Relaxed crystal structures

Gd2ZnMnO6 (P21/c), relaxed in PBE:
{"group": "P2_1/n", "cell": {"a": 5.346, "b": 5.645, "c": 7.645, "beta": 89.85}, "sites": [["Gd", "4e", 0.9824, 0.0674, 0.2489], ["Mn", "2b", 0.5, 0, 0], ["Zn", "2c", 0, 0.5, 0], ["O", "4e", 0.1037, 0.4651, 0.2612], ["O", "4e", 0.6814, 0.2875, 0.0566], ["O", "4e", 0.7084, 0.3147, 0.4497]]}

Gd2NiMnO6 (P21/c), relaxed in PBE:
{"group": "P2_1/n", "cell": {"a": 5.312, "b": 5.588, "c": 7.595, "beta": 89.64}, "sites": [["Gd", "4e", 0.9831, 0.0669, 0.2492], ["Mn", "2b", 0.5, 0, 0], ["Ni", "2c", 0, 0.5, 0], ["O", "4e", 0.0976, 0.4711, 0.2573], ["O", "4e", 0.6879, 0.2896, 0.0519], ["O", "4e", 0.7058, 0.3087, 0.4516]]}

Gd2MnTiO6 (P21/c), relaxed in PBE:
{"group": "P2_1/n", "cell": {"a": 5.406, "b": 5.733, "c": 7.812, "beta": 89.62}, "sites": [["Gd", "4e", 0.9813, 0.0662, 0.2478], ["Ti", "2b", 0.5, 0, 0], ["Mn", "2c", 0, 0.5, 0], ["O", "4e", 0.1152, 0.4552, 0.2602], ["O", "4e", 0.6817, 0.2919, 0.0638], ["O", "4e", 0.7037, 0.3149, 0.445]]}

Gd2MnO5 (C2/m), relaxed in PBE:
{"group": "I2/m", "cell": {"a": 8.941, "b": 5.829, "c": 8.185, "beta": 95.07}, "sites": [["Gd", "4i", 0.3276, 0, 0.0876], ["Gd", "4i", 0.1381, 0, 0.6746], ["Mn", "4g", 0, 0.2566, 0], ["O", "8j", 0.1881, 0.2411, 0.9069], ["O", "4i", 0.0703, 0, 0.1472], ["O", "4i", 0.071, 0.5, 0.1421], ["O", "4h", 0.5, 0.2465, 0]]}

GdMnO4 (I41/a), relaxed in PBE:
{"group": "I4_1/a", "origin": 2, "cell": {"a": 5.06, "c": 11.54}, "sites": [["Gd", "4b", 0, 0.25, 0.625], ["Mn", "4a", 0, 0.25, 0.125], ["O", "16f", 0.1356, -0.0035, 0.2028]]}

LiGd2MnO6 (P21/c), relaxed in PBE:
{"group": "P2_1/n", "cell": {"a": 5.287, "b": 5.648, "c": 7.456, "beta": 89.52}, "sites": [["Gd", "4e", 0.9829, 0.0756, 0.2482], ["Mn", "2b", 0.5, 0, 0], ["Li", "2c", 0, 0.5, 0], ["O", "4e", 0.098, 0.4707, 0.2603], ["O", "4e", 0.6736, 0.2844, 0.0525], ["O", "4e", 0.7076, 0.3206, 0.4518]]}

Gd2CoMnO6 (P21/c), relaxed in PBE:
{"group": "P2_1/n", "cell": {"a": 5.318, "b": 5.687, "c": 7.498, "beta": 89.6}, "sites": [["Gd", "4e", 0.98, 0.0698, 0.25], ["Mn", "2b", 0.5, 0, 0], ["Co", "2c", 0, 0.5, 0], ["O", "4e", 0.1013, 0.4687, 0.255], ["O", "4e", 0.6842, 0.2889, 0.0527], ["O", "4e", 0.7053, 0.3124, 0.451]]}

Gd2MnO6 (I-42m), relaxed in PBE:
{"group": "I-42m", "cell": {"a": 4.124, "c": 15.094}, "sites": [["Gd", "4e", 0, 0, 0.3209], ["Mn", "2a", 0, 0, 0], ["O", "4d", 0, 0.5, 0.25], ["O", "8i", 0.2261, 0.2261, 0.0654]]}

Gd2CuMnO6 (P21/c), relaxed in PBE:
{"group": "P2_1/n", "cell": {"a": 5.361, "b": 5.795, "c": 7.375, "beta": 89.55}, "sites": [["Gd", "4e", 0.9817, 0.0769, 0.2497], ["Mn", "2b", 0.5, 0, 0], ["Cu", "2c", 0, 0.5, 0], ["O", "4e", 0.1043, 0.4644, 0.252], ["O", "4e", 0.672, 0.2877, 0.0537], ["O", "4e", 0.7061, 0.327, 0.4514]]}
